Relaxed structures from a DFT study of an adlayer of atomic P on Rh(211)

They can include metastable forms and reference structures, such as a clean host or a free molecule. Learned potentials proposed many of the starting structures, and made any amorphous part.

A slab (P8Rh72), relaxed in rev-vdW-DF2 with the first 36 atoms held:
80
Lattice="10.4379 0 0 -2.0876 10.227 0 0 0 25" pbc="T T F"
Rh 9.394 0.852 6
Rh 7.307 2.557 6
Rh 5.219 4.261 6
Rh 3.131 5.966 6
Rh 1.044 7.67 6
Rh -1.044 9.375 6
Rh 3.479 0 6.778
Rh 1.392 1.704 6.778
Rh -0.696 3.409 6.778
Rh 7.654 5.114 6.778
Rh 5.567 6.818 6.778
Rh 3.479 8.523 6.778
Rh 5.915 0.852 7.556
Rh 3.827 2.557 7.556
Rh 1.74 4.261 7.556
Rh -0.348 5.966 7.556
Rh 8.002 7.67 7.556
Rh 5.915 9.375 7.556
Rh 0 0 8.334
Rh 8.35 1.704 8.334
Rh 6.263 3.409 8.334
Rh 4.175 5.114 8.334
Rh 2.088 6.818 8.334
Rh 0 8.523 8.334
Rh 2.436 0.852 9.112
Rh 0.348 2.557 9.112
Rh 8.698 4.261 9.112
Rh 6.611 5.966 9.112
Rh 4.523 7.67 9.112
Rh 2.436 9.375 9.112
Rh 6.959 0 9.89
Rh 4.871 1.704 9.89
Rh 2.783 3.409 9.89
Rh 0.696 5.114 9.89
Rh -1.392 6.818 9.89
Rh 6.959 8.523 9.89
Rh 9.379 0.846 10.615
Rh 7.293 2.542 10.585
Rh 5.219 4.25 10.626
Rh 3.119 5.967 10.62
Rh 1.031 7.656 10.586
Rh -1.044 9.362 10.621
Rh 3.471 0 11.436
Rh 1.392 1.709 11.432
Rh -0.693 3.408 11.43
Rh 7.653 5.108 11.43
Rh 3.473 8.521 11.433
Rh 5.559 6.813 11.456
Rh 5.921 0.86 12.189
Rh 3.815 2.543 12.217
Rh 1.732 4.239 12.205
Rh -0.344 5.978 12.186
Rh 7.981 7.65 12.21
Rh 5.9 9.35 12.216
Rh 0.024 0.043 12.945
Rh 8.333 1.758 12.947
Rh 6.295 3.381 12.963
Rh 4.187 5.13 12.984
Rh 2.067 6.86 12.957
Rh 0.043 8.495 12.959
Rh 0.312 2.53 13.848
Rh 8.681 4.25 13.777
Rh 2.442 9.371 13.774
Rh 2.359 0.765 13.967
Rh 6.558 5.91 13.995
Rh 4.462 7.618 14.04
Rh 7.024 0.076 14.547
Rh 0.733 5.135 14.536
Rh 2.844 3.533 14.627
Rh -1.372 6.855 14.565
Rh 7.064 8.676 14.625
Rh 4.851 1.724 14.675
P 9.222 0.883 14.868
P 5.27 4.051 14.854
P 2.881 5.943 14.895
P -1.04 9.144 14.867
P 9.323 4.987 15.809
P 5.885 7.171 15.786
P 3.147 9.97 15.834
P 2.875 1.71 15.945

A slab (P10Rh72), relaxed in rev-vdW-DF2 with the first 36 atoms held:
82
Lattice="10.4379 0 0 -2.0876 10.227 0 0 0 25" pbc="T T F"
Rh 9.394 0.852 6
Rh 7.307 2.557 6
Rh 5.219 4.261 6
Rh 3.131 5.966 6
Rh 1.044 7.67 6
Rh -1.044 9.375 6
Rh 3.479 0 6.778
Rh 1.392 1.704 6.778
Rh -0.696 3.409 6.778
Rh 7.654 5.114 6.778
Rh 5.567 6.818 6.778
Rh 3.479 8.523 6.778
Rh 5.915 0.852 7.556
Rh 3.827 2.557 7.556
Rh 1.74 4.261 7.556
Rh -0.348 5.966 7.556
Rh 8.002 7.67 7.556
Rh 5.915 9.375 7.556
Rh 0 0 8.334
Rh 8.35 1.704 8.334
Rh 6.263 3.409 8.334
Rh 4.175 5.114 8.334
Rh 2.088 6.818 8.334
Rh 0 8.523 8.334
Rh 2.436 0.852 9.112
Rh 0.348 2.557 9.112
Rh 8.698 4.261 9.112
Rh 6.611 5.966 9.112
Rh 4.523 7.67 9.112
Rh 2.436 9.375 9.112
Rh 6.959 0 9.89
Rh 4.871 1.704 9.89
Rh 2.783 3.409 9.89
Rh 0.696 5.114 9.89
Rh -1.392 6.818 9.89
Rh 6.959 8.523 9.89
Rh 9.387 0.841 10.594
Rh 7.298 2.546 10.594
Rh 5.209 4.252 10.594
Rh 3.124 5.955 10.594
Rh 1.035 7.659 10.594
Rh -1.052 9.365 10.594
Rh 3.483 0 11.441
Rh 1.402 1.717 11.445
Rh -0.697 3.413 11.441
Rh 7.658 5.114 11.441
Rh 5.577 6.831 11.446
Rh 3.479 8.526 11.441
Rh 5.907 0.842 12.202
Rh 3.821 2.542 12.216
Rh 1.727 4.252 12.216
Rh -0.356 5.956 12.202
Rh 7.997 7.656 12.216
Rh 5.902 9.366 12.216
Rh 0.032 0.04 12.92
Rh 8.369 1.728 12.932
Rh 6.283 3.432 12.933
Rh 4.208 5.153 12.92
Rh 2.105 6.842 12.933
Rh 0.019 8.544 12.933
Rh 2.403 0.816 14
Rh 0.319 2.517 13.998
Rh 8.666 4.221 13.966
Rh 6.577 5.929 13.998
Rh 4.494 7.63 14
Rh 2.404 9.336 13.964
Rh 2.883 3.531 14.632
Rh 7.058 8.644 14.632
Rh 7.021 0.098 14.663
Rh 4.953 1.785 14.662
Rh 0.757 5.209 14.661
Rh -1.309 6.898 14.662
P 9.303 0.767 14.877
P 7.256 2.495 14.866
P 5.154 4.154 14.877
P 3.039 5.882 14.876
P 0.994 7.609 14.869
P -1.109 9.268 14.876
P 1.676 2.054 15.788
P 5.852 7.165 15.788
P 9.344 5.053 15.97
P 3.081 10.165 15.969

A slab (P10Rh72), relaxed in rev-vdW-DF2 with the first 36 atoms held:
82
Lattice="10.4379 0 0 -2.0876 10.227 0 0 0 25" pbc="T T F"
Rh 9.394 0.852 6
Rh 7.307 2.557 6
Rh 5.219 4.261 6
Rh 3.131 5.966 6
Rh 1.044 7.67 6
Rh -1.044 9.375 6
Rh 3.479 0 6.778
Rh 1.392 1.704 6.778
Rh -0.696 3.409 6.778
Rh 7.654 5.114 6.778
Rh 5.567 6.818 6.778
Rh 3.479 8.523 6.778
Rh 5.915 0.852 7.556
Rh 3.827 2.557 7.556
Rh 1.74 4.261 7.556
Rh -0.348 5.966 7.556
Rh 8.002 7.67 7.556
Rh 5.915 9.375 7.556
Rh 0 0 8.334
Rh 8.35 1.704 8.334
Rh 6.263 3.409 8.334
Rh 4.175 5.114 8.334
Rh 2.088 6.818 8.334
Rh 0 8.523 8.334
Rh 2.436 0.852 9.112
Rh 0.348 2.557 9.112
Rh 8.698 4.261 9.112
Rh 6.611 5.966 9.112
Rh 4.523 7.67 9.112
Rh 2.436 9.375 9.112
Rh 6.959 0 9.89
Rh 4.871 1.704 9.89
Rh 2.783 3.409 9.89
Rh 0.696 5.114 9.89
Rh -1.392 6.818 9.89
Rh 6.959 8.523 9.89
Rh 9.391 0.834 10.6
Rh 7.296 2.543 10.593
Rh 5.204 4.258 10.61
Rh 3.119 5.971 10.624
Rh 1.034 7.659 10.583
Rh -1.037 9.358 10.606
Rh 3.471 0.019 11.423
Rh 1.403 1.711 11.434
Rh -0.694 3.412 11.443
Rh 7.662 5.109 11.439
Rh 3.482 8.524 11.445
Rh 5.56 6.818 11.459
Rh 5.917 0.857 12.189
Rh 3.817 2.553 12.215
Rh 1.724 4.248 12.211
Rh -0.357 5.96 12.204
Rh 7.992 7.653 12.201
Rh 5.904 9.35 12.243
Rh 0.053 0.019 12.914
Rh 8.374 1.727 12.915
Rh 6.271 3.444 12.935
Rh 2.056 6.843 12.948
Rh 0.074 8.512 12.935
Rh 4.153 5.147 12.999
Rh 2.463 9.393 13.748
Rh 2.417 0.762 13.989
Rh 0.311 2.477 13.976
Rh 8.636 4.212 13.994
Rh 6.568 5.968 13.963
Rh 4.452 7.654 14.227
Rh -1.317 6.873 14.538
Rh 7.066 0.149 14.693
Rh 4.951 1.803 14.659
Rh 2.86 3.483 14.732
Rh 0.731 5.128 14.656
Rh 7.135 8.645 14.663
P 9.369 0.739 14.847
P 7.243 2.478 14.872
P 5.162 4.2 14.876
P 2.88 5.984 14.88
P -0.958 9.14 14.874
P 3.406 9.143 15.752
P 6.032 7.115 15.857
P 3.142 1.513 16
P 0.926 3.254 16.023
P 9.266 5.184 15.979

A slab (P10Rh72), relaxed in rev-vdW-DF2 with the first 36 atoms held:
82
Lattice="10.4379 0 0 -2.0876 10.227 0 0 0 25" pbc="T T F"
Rh 9.394 0.852 6
Rh 7.307 2.557 6
Rh 5.219 4.261 6
Rh 3.131 5.966 6
Rh 1.044 7.67 6
Rh -1.044 9.375 6
Rh 3.479 0 6.778
Rh 1.392 1.704 6.778
Rh -0.696 3.409 6.778
Rh 7.654 5.114 6.778
Rh 5.567 6.818 6.778
Rh 3.479 8.523 6.778
Rh 5.915 0.852 7.556
Rh 3.827 2.557 7.556
Rh 1.74 4.261 7.556
Rh -0.348 5.966 7.556
Rh 8.002 7.67 7.556
Rh 5.915 9.375 7.556
Rh 0 0 8.334
Rh 8.35 1.704 8.334
Rh 6.263 3.409 8.334
Rh 4.175 5.114 8.334
Rh 2.088 6.818 8.334
Rh 0 8.523 8.334
Rh 2.436 0.852 9.112
Rh 0.348 2.557 9.112
Rh 8.698 4.261 9.112
Rh 6.611 5.966 9.112
Rh 4.523 7.67 9.112
Rh 2.436 9.375 9.112
Rh 6.959 0 9.89
Rh 4.871 1.704 9.89
Rh 2.783 3.409 9.89
Rh 0.696 5.114 9.89
Rh -1.392 6.818 9.89
Rh 6.959 8.523 9.89
Rh 9.378 0.846 10.599
Rh 7.29 2.562 10.612
Rh 5.206 4.248 10.585
Rh 3.138 5.952 10.618
Rh 1.044 7.655 10.607
Rh -1.056 9.363 10.593
Rh 3.48 0.002 11.443
Rh 1.395 1.707 11.441
Rh -0.696 3.413 11.441
Rh 7.665 5.108 11.419
Rh 5.572 6.822 11.442
Rh 3.481 8.517 11.439
Rh 5.905 0.845 12.204
Rh 3.821 2.546 12.212
Rh 1.728 4.244 12.21
Rh -0.351 5.952 12.212
Rh 8.009 7.673 12.192
Rh 5.896 9.367 12.226
Rh 0.02 0.037 12.917
Rh 8.347 1.757 12.941
Rh 0.026 8.54 12.927
Rh 6.228 3.471 12.951
Rh 4.213 5.093 12.95
Rh 2.123 6.805 12.98
Rh 6.632 6.008 13.772
Rh 2.428 9.311 13.934
Rh 2.393 0.798 14.004
Rh 0.283 2.515 13.978
Rh 8.622 4.24 13.98
Rh 4.529 7.614 14.037
Rh 7.056 0.138 14.617
Rh 2.822 3.473 14.638
Rh -1.289 6.929 14.648
Rh 4.916 1.739 14.658
Rh 0.764 5.206 14.723
Rh 7.064 8.648 14.665
P 9.296 0.796 14.871
P 7.085 2.626 14.863
P 3.218 5.778 14.88
P 1.025 7.602 14.873
P -1.114 9.297 14.866
P 5.992 6.953 15.705
P 3.199 10.004 15.948
P 3.086 1.641 16.029
P 0.934 3.28 16.018
P 9.207 5.112 15.99

A slab (P12Rh72), relaxed in rev-vdW-DF2 with the first 36 atoms held:
84
Lattice="10.4379 0 0 -2.0876 10.227 0 0 0 25" pbc="T T F"
Rh 9.394 0.852 6
Rh 7.307 2.557 6
Rh 5.219 4.261 6
Rh 3.131 5.966 6
Rh 1.044 7.67 6
Rh -1.044 9.375 6
Rh 3.479 0 6.778
Rh 1.392 1.704 6.778
Rh -0.696 3.409 6.778
Rh 7.654 5.114 6.778
Rh 5.567 6.818 6.778
Rh 3.479 8.523 6.778
Rh 5.915 0.852 7.556
Rh 3.827 2.557 7.556
Rh 1.74 4.261 7.556
Rh -0.348 5.966 7.556
Rh 8.002 7.67 7.556
Rh 5.915 9.375 7.556
Rh 0 0 8.334
Rh 8.35 1.704 8.334
Rh 6.263 3.409 8.334
Rh 4.175 5.114 8.334
Rh 2.088 6.818 8.334
Rh 0 8.523 8.334
Rh 2.436 0.852 9.112
Rh 0.348 2.557 9.112
Rh 8.698 4.261 9.112
Rh 6.611 5.966 9.112
Rh 4.523 7.67 9.112
Rh 2.436 9.375 9.112
Rh 6.959 0 9.89
Rh 4.871 1.704 9.89
Rh 2.783 3.409 9.89
Rh 0.696 5.114 9.89
Rh -1.392 6.818 9.89
Rh 6.959 8.523 9.89
Rh 9.386 0.843 10.604
Rh 7.299 2.547 10.604
Rh 5.211 4.252 10.604
Rh 3.124 5.957 10.604
Rh 1.036 7.661 10.604
Rh -1.051 9.366 10.604
Rh 3.481 0.002 11.443
Rh 1.392 1.705 11.443
Rh -0.694 3.411 11.443
Rh 7.655 5.114 11.443
Rh 5.568 6.82 11.443
Rh 3.48 8.523 11.443
Rh 5.904 0.84 12.201
Rh 3.817 2.544 12.201
Rh 1.729 4.249 12.201
Rh -0.358 5.953 12.201
Rh 7.992 7.658 12.201
Rh 5.905 9.362 12.201
Rh 0.008 0.01 12.946
Rh 8.36 1.716 12.943
Rh 6.271 3.419 12.946
Rh 4.184 5.125 12.943
Rh 2.096 6.828 12.946
Rh 0.01 8.534 12.943
Rh 2.421 0.835 13.959
Rh 0.334 2.539 13.959
Rh 8.684 4.244 13.959
Rh 6.597 5.949 13.959
Rh 4.509 7.653 13.959
Rh 2.422 9.358 13.959
Rh 7.065 0.131 14.693
Rh 4.974 1.831 14.704
Rh 2.89 3.539 14.693
Rh 0.799 5.239 14.704
Rh -1.285 6.949 14.693
Rh 7.061 8.648 14.705
P 9.383 0.839 14.902
P 7.296 2.544 14.901
P 5.208 4.248 14.901
P 3.12 5.953 14.902
P 1.033 7.657 14.901
P -1.054 9.362 14.901
P 3.045 1.612 16.016
P 0.97 3.306 16.016
P 9.307 5.022 16.016
P 7.235 6.714 16.016
P 5.131 8.431 16.016
P 3.059 10.123 16.016

A slab (P12Rh72), relaxed in rev-vdW-DF2 with the first 36 atoms held:
84
Lattice="10.4379 0 0 -2.0876 10.227 0 0 0 25" pbc="T T F"
Rh 9.394 0.852 6
Rh 7.307 2.557 6
Rh 5.219 4.261 6
Rh 3.131 5.966 6
Rh 1.044 7.67 6
Rh -1.044 9.375 6
Rh 3.479 0 6.778
Rh 1.392 1.704 6.778
Rh -0.696 3.409 6.778
Rh 7.654 5.114 6.778
Rh 5.567 6.818 6.778
Rh 3.479 8.523 6.778
Rh 5.915 0.852 7.556
Rh 3.827 2.557 7.556
Rh 1.74 4.261 7.556
Rh -0.348 5.966 7.556
Rh 8.002 7.67 7.556
Rh 5.915 9.375 7.556
Rh 0 0 8.334
Rh 8.35 1.704 8.334
Rh 6.263 3.409 8.334
Rh 4.175 5.114 8.334
Rh 2.088 6.818 8.334
Rh 0 8.523 8.334
Rh 2.436 0.852 9.112
Rh 0.348 2.557 9.112
Rh 8.698 4.261 9.112
Rh 6.611 5.966 9.112
Rh 4.523 7.67 9.112
Rh 2.436 9.375 9.112
Rh 6.959 0 9.89
Rh 4.871 1.704 9.89
Rh 2.783 3.409 9.89
Rh 0.696 5.114 9.89
Rh -1.392 6.818 9.89
Rh 6.959 8.523 9.89
Rh 9.388 0.845 10.594
Rh 7.299 2.547 10.594
Rh 5.213 4.254 10.594
Rh 3.123 5.956 10.593
Rh 1.038 7.663 10.594
Rh -1.052 9.365 10.594
Rh 3.489 0.012 11.442
Rh 1.401 1.716 11.442
Rh -0.686 3.421 11.442
Rh 7.664 5.125 11.442
Rh 5.576 6.83 11.442
Rh 3.489 8.534 11.442
Rh 5.902 0.836 12.223
Rh 3.823 2.551 12.207
Rh 1.727 4.245 12.224
Rh -0.352 5.96 12.207
Rh 7.989 7.654 12.223
Rh 5.91 9.369 12.208
Rh 0.022 0.033 12.91
Rh 8.378 1.733 12.91
Rh 6.285 3.442 12.91
Rh 4.203 5.142 12.91
Rh 2.11 6.851 12.91
Rh 0.028 8.551 12.91
Rh 2.398 0.807 13.989
Rh 8.662 4.216 13.989
Rh 4.486 7.625 13.989
Rh 0.295 2.491 14.201
Rh 6.558 5.901 14.201
Rh 2.383 9.311 14.2
Rh 7.06 0.109 14.665
Rh 4.957 1.826 14.665
Rh 2.885 3.518 14.664
Rh 0.782 5.235 14.664
Rh -1.29 6.926 14.665
Rh 7.045 8.644 14.665
P 9.293 0.728 14.845
P 7.206 2.434 14.848
P 5.118 4.137 14.846
P 3.031 5.843 14.848
P 0.943 7.546 14.846
P -1.144 9.252 14.848
P 3.715 0.468 15.944
P 1.804 2.03 15.945
P -0.46 3.878 15.945
P 8.066 5.438 15.944
P 5.803 7.286 15.944
P 3.891 8.847 15.944

A slab (P12Rh72), relaxed in rev-vdW-DF2 with the first 36 atoms held:
84
Lattice="10.4379 0 0 -2.0876 10.227 0 0 0 25" pbc="T T F"
Rh 9.394 0.852 6
Rh 7.307 2.557 6
Rh 5.219 4.261 6
Rh 3.131 5.966 6
Rh 1.044 7.67 6
Rh -1.044 9.375 6
Rh 3.479 0 6.778
Rh 1.392 1.704 6.778
Rh -0.696 3.409 6.778
Rh 7.654 5.114 6.778
Rh 5.567 6.818 6.778
Rh 3.479 8.523 6.778
Rh 5.915 0.852 7.556
Rh 3.827 2.557 7.556
Rh 1.74 4.261 7.556
Rh -0.348 5.966 7.556
Rh 8.002 7.67 7.556
Rh 5.915 9.375 7.556
Rh 0 0 8.334
Rh 8.35 1.704 8.334
Rh 6.263 3.409 8.334
Rh 4.175 5.114 8.334
Rh 2.088 6.818 8.334
Rh 0 8.523 8.334
Rh 2.436 0.852 9.112
Rh 0.348 2.557 9.112
Rh 8.698 4.261 9.112
Rh 6.611 5.966 9.112
Rh 4.523 7.67 9.112
Rh 2.436 9.375 9.112
Rh 6.959 0 9.89
Rh 4.871 1.704 9.89
Rh 2.783 3.409 9.89
Rh 0.696 5.114 9.89
Rh -1.392 6.818 9.89
Rh 6.959 8.523 9.89
Rh 9.385 0.84 10.603
Rh 7.301 2.545 10.608
Rh 5.208 4.251 10.607
Rh 3.133 5.962 10.603
Rh 1.037 7.657 10.596
Rh -1.059 9.368 10.599
Rh 3.481 0.007 11.438
Rh 1.4 1.715 11.44
Rh -0.692 3.414 11.444
Rh 7.662 5.111 11.429
Rh 3.48 8.527 11.432
Rh 5.568 6.816 11.458
Rh 5.907 0.833 12.202
Rh 3.815 2.547 12.212
Rh 1.739 4.261 12.204
Rh -0.355 5.961 12.199
Rh 7.99 7.656 12.211
Rh 5.891 9.354 12.241
Rh 0.025 0.015 12.94
Rh 6.265 3.418 12.943
Rh 2.108 6.833 12.941
Rh 0.023 8.549 12.915
Rh 8.355 1.719 12.959
Rh 4.179 5.118 12.979
Rh 8.666 4.251 13.942
Rh 6.61 5.961 13.931
Rh 2.429 9.344 13.906
Rh 2.413 0.814 13.996
Rh 0.384 2.606 13.981
Rh 4.51 7.649 14.046
Rh -1.299 6.925 14.63
Rh 7.014 0.115 14.741
Rh 4.937 1.781 14.69
Rh 0.779 5.246 14.711
Rh 7.053 8.611 14.725
P 9.509 0.973 14.796
Rh 2.886 3.53 14.772
P 7.239 2.545 14.89
P 5.216 4.199 14.908
P 3.075 5.951 14.913
P 1.006 7.648 14.875
P -1.074 9.276 14.876
P 5.864 7.04 15.805
P 9.213 5.112 15.977
P 3.065 10.021 15.989
P 3.069 1.556 16.05
P 0.927 3.367 16.071
P 6.532 10.144 16.451

A slab (P14Rh72), relaxed in rev-vdW-DF2 with the first 36 atoms held:
86
Lattice="10.4379 0 0 -2.0876 10.227 0 0 0 25" pbc="T T F"
Rh 9.394 0.852 6
Rh 7.307 2.557 6
Rh 5.219 4.261 6
Rh 3.131 5.966 6
Rh 1.044 7.67 6
Rh -1.044 9.375 6
Rh 3.479 0 6.778
Rh 1.392 1.704 6.778
Rh -0.696 3.409 6.778
Rh 7.654 5.114 6.778
Rh 5.567 6.818 6.778
Rh 3.479 8.523 6.778
Rh 5.915 0.852 7.556
Rh 3.827 2.557 7.556
Rh 1.74 4.261 7.556
Rh -0.348 5.966 7.556
Rh 8.002 7.67 7.556
Rh 5.915 9.375 7.556
Rh 0 0 8.334
Rh 8.35 1.704 8.334
Rh 6.263 3.409 8.334
Rh 4.175 5.114 8.334
Rh 2.088 6.818 8.334
Rh 0 8.523 8.334
Rh 2.436 0.852 9.112
Rh 0.348 2.557 9.112
Rh 8.698 4.261 9.112
Rh 6.611 5.966 9.112
Rh 4.523 7.67 9.112
Rh 2.436 9.375 9.112
Rh 6.959 0 9.89
Rh 4.871 1.704 9.89
Rh 2.783 3.409 9.89
Rh 0.696 5.114 9.89
Rh -1.392 6.818 9.89
Rh 6.959 8.523 9.89
Rh 9.386 0.842 10.61
Rh 7.3 2.546 10.597
Rh 5.211 4.258 10.599
Rh 3.127 5.96 10.604
Rh 1.042 7.662 10.6
Rh -1.053 9.366 10.597
Rh 1.387 1.698 11.449
Rh 9.736 3.403 11.449
Rh 5.566 6.827 11.445
Rh 3.488 8.523 11.445
Rh 7.65 5.13 11.453
Rh 1.409 10.225 11.453
Rh 5.909 0.822 12.205
Rh 3.818 2.544 12.177
Rh 1.727 4.246 12.197
Rh -0.359 5.954 12.177
Rh 7.974 7.658 12.206
Rh 5.89 9.345 12.244
Rh 6.288 3.433 12.92
Rh 0.018 8.552 12.921
Rh 8.335 1.697 12.954
Rh 4.201 5.172 12.953
Rh 2.14 6.855 12.953
Rh 8.346 10.211 12.953
Rh 2.447 0.794 13.934
Rh 8.64 4.261 13.935
Rh 0.308 2.508 13.954
Rh 6.563 6.07 13.981
Rh 2.548 9.349 13.983
Rh 4.976 1.84 14.651
Rh 2.829 3.441 14.732
Rh 0.719 5.165 14.729
Rh -1.28 6.948 14.655
Rh 7.073 0.128 14.819
P 5.137 4.154 14.773
P 2.94 5.73 14.797
P 0.956 7.569 14.773
Rh 7.06 8.66 14.815
P 9.386 0.842 14.885
P 7.303 2.551 14.909
P -1.05 9.371 14.909
Rh 4.35 7.457 15.255
P 3.057 1.468 16.023
P 0.896 3.231 16.037
P 9.183 4.991 16.024
P 5.207 0.215 16.277
P 5.549 5.753 16.312
P 7.516 6.853 16.276
P 2.441 8.292 16.312
P 5.569 8.949 16.579

A slab (P14Rh72), relaxed in rev-vdW-DF2 with the first 36 atoms held:
86
Lattice="10.4379 0 0 -2.0876 10.227 0 0 0 25" pbc="T T F"
Rh 9.394 0.852 6
Rh 7.307 2.557 6
Rh 5.219 4.261 6
Rh 3.131 5.966 6
Rh 1.044 7.67 6
Rh -1.044 9.375 6
Rh 3.479 0 6.778
Rh 1.392 1.704 6.778
Rh -0.696 3.409 6.778
Rh 7.654 5.114 6.778
Rh 5.567 6.818 6.778
Rh 3.479 8.523 6.778
Rh 5.915 0.852 7.556
Rh 3.827 2.557 7.556
Rh 1.74 4.261 7.556
Rh -0.348 5.966 7.556
Rh 8.002 7.67 7.556
Rh 5.915 9.375 7.556
Rh 0 0 8.334
Rh 8.35 1.704 8.334
Rh 6.263 3.409 8.334
Rh 4.175 5.114 8.334
Rh 2.088 6.818 8.334
Rh 0 8.523 8.334
Rh 2.436 0.852 9.112
Rh 0.348 2.557 9.112
Rh 8.698 4.261 9.112
Rh 6.611 5.966 9.112
Rh 4.523 7.67 9.112
Rh 2.436 9.375 9.112
Rh 6.959 0 9.89
Rh 4.871 1.704 9.89
Rh 2.783 3.409 9.89
Rh 0.696 5.114 9.89
Rh -1.392 6.818 9.89
Rh 6.959 8.523 9.89
Rh 9.389 0.847 10.598
Rh 7.294 2.557 10.612
Rh 5.222 4.25 10.612
Rh 3.127 5.96 10.598
Rh 1.031 7.671 10.612
Rh -1.04 9.361 10.612
Rh 1.396 1.709 11.433
Rh -0.692 3.413 11.432
Rh 5.571 6.822 11.432
Rh 3.483 8.527 11.432
Rh 7.648 5.105 11.468
Rh 1.385 10.219 11.468
Rh 5.901 0.838 12.209
Rh 3.816 2.541 12.209
Rh 1.727 4.246 12.192
Rh -0.361 5.95 12.209
Rh 7.991 7.654 12.209
Rh 5.902 9.359 12.192
Rh 10.427 0.026 12.903
Rh 8.379 1.697 12.904
Rh 4.164 5.14 12.902
Rh 2.116 6.812 12.903
Rh 6.249 3.392 13.023
Rh -0.013 8.505 13.022
Rh 2.387 0.846 13.942
Rh 8.702 4.212 13.944
Rh 6.562 5.959 13.943
Rh 2.439 9.326 13.944
Rh 0.356 2.565 13.951
Rh 4.53 7.679 13.951
Rh 7.093 0.175 14.696
Rh 2.928 3.578 14.696
Rh 0.83 5.289 14.695
Rh 7.103 8.689 14.695
Rh 4.887 1.724 14.814
Rh -1.376 6.838 14.814
P 9.393 0.85 14.932
P 7.337 2.573 14.916
P 5.229 4.293 14.915
P 3.128 5.965 14.933
P 1.075 7.687 14.915
P -1.034 9.407 14.912
P 2.913 1.617 16.026
P 0.994 3.346 16.013
P 9.351 4.884 16.028
P 7.09 6.729 16.027
P 5.169 8.459 16.014
P 3.087 9.999 16.028
P 5.987 3.073 16.579
P -0.277 8.187 16.578

A slab (P14Rh72), relaxed in rev-vdW-DF2 with the first 36 atoms held:
86
Lattice="10.4379 0 0 -2.0876 10.227 0 0 0 25" pbc="T T F"
Rh 9.394 0.852 6
Rh 7.307 2.557 6
Rh 5.219 4.261 6
Rh 3.131 5.966 6
Rh 1.044 7.67 6
Rh -1.044 9.375 6
Rh 3.479 0 6.778
Rh 1.392 1.704 6.778
Rh -0.696 3.409 6.778
Rh 7.654 5.114 6.778
Rh 5.567 6.818 6.778
Rh 3.479 8.523 6.778
Rh 5.915 0.852 7.556
Rh 3.827 2.557 7.556
Rh 1.74 4.261 7.556
Rh -0.348 5.966 7.556
Rh 8.002 7.67 7.556
Rh 5.915 9.375 7.556
Rh 0 0 8.334
Rh 8.35 1.704 8.334
Rh 6.263 3.409 8.334
Rh 4.175 5.114 8.334
Rh 2.088 6.818 8.334
Rh 0 8.523 8.334
Rh 2.436 0.852 9.112
Rh 0.348 2.557 9.112
Rh 8.698 4.261 9.112
Rh 6.611 5.966 9.112
Rh 4.523 7.67 9.112
Rh 2.436 9.375 9.112
Rh 6.959 0 9.89
Rh 4.871 1.704 9.89
Rh 2.783 3.409 9.89
Rh 0.696 5.114 9.89
Rh -1.392 6.818 9.89
Rh 6.959 8.523 9.89
Rh 9.39 0.842 10.598
Rh 7.298 2.555 10.61
Rh 5.216 4.255 10.618
Rh 3.125 5.955 10.609
Rh 1.027 7.664 10.613
Rh -1.036 9.37 10.606
Rh 1.399 1.712 11.43
Rh -0.692 3.411 11.437
Rh 5.563 6.82 11.442
Rh 3.482 8.528 11.433
Rh 7.655 5.114 11.45
Rh 1.388 10.216 11.458
Rh 5.896 0.837 12.212
Rh 3.813 2.534 12.209
Rh 1.732 4.235 12.211
Rh -0.36 5.956 12.207
Rh 8.001 7.671 12.194
Rh 5.907 9.366 12.191
Rh 10.428 0.04 12.896
Rh 8.357 1.715 12.937
Rh 2.118 6.807 12.9
Rh 6.261 3.382 12.991
Rh 4.154 5.104 12.99
Rh -0.012 8.507 13.018
Rh 2.396 0.841 13.918
Rh 0.34 2.565 13.95
Rh 8.694 4.243 13.925
Rh 6.658 6.06 13.941
Rh 4.522 7.667 13.943
Rh 2.431 9.332 13.937
Rh 7.056 0.097 14.665
Rh 0.819 5.276 14.664
Rh 7.128 8.73 14.708
Rh 4.955 1.744 14.825
P 5.381 4.446 14.778
P 9.382 0.861 14.919
P 7.329 2.487 14.916
Rh 2.845 3.502 14.856
P 3.079 5.987 14.934
Rh -1.342 6.868 14.858
P 1.076 7.687 14.924
P -1.016 9.413 14.916
P 2.958 1.461 16.026
P 0.848 3.366 16.037
P 9.347 4.88 16.02
P 5.186 8.408 16.01
P 3.084 9.996 16.023
P 7.116 6.797 16.073
P 4.626 3.47 16.523
P -0.238 8.225 16.603
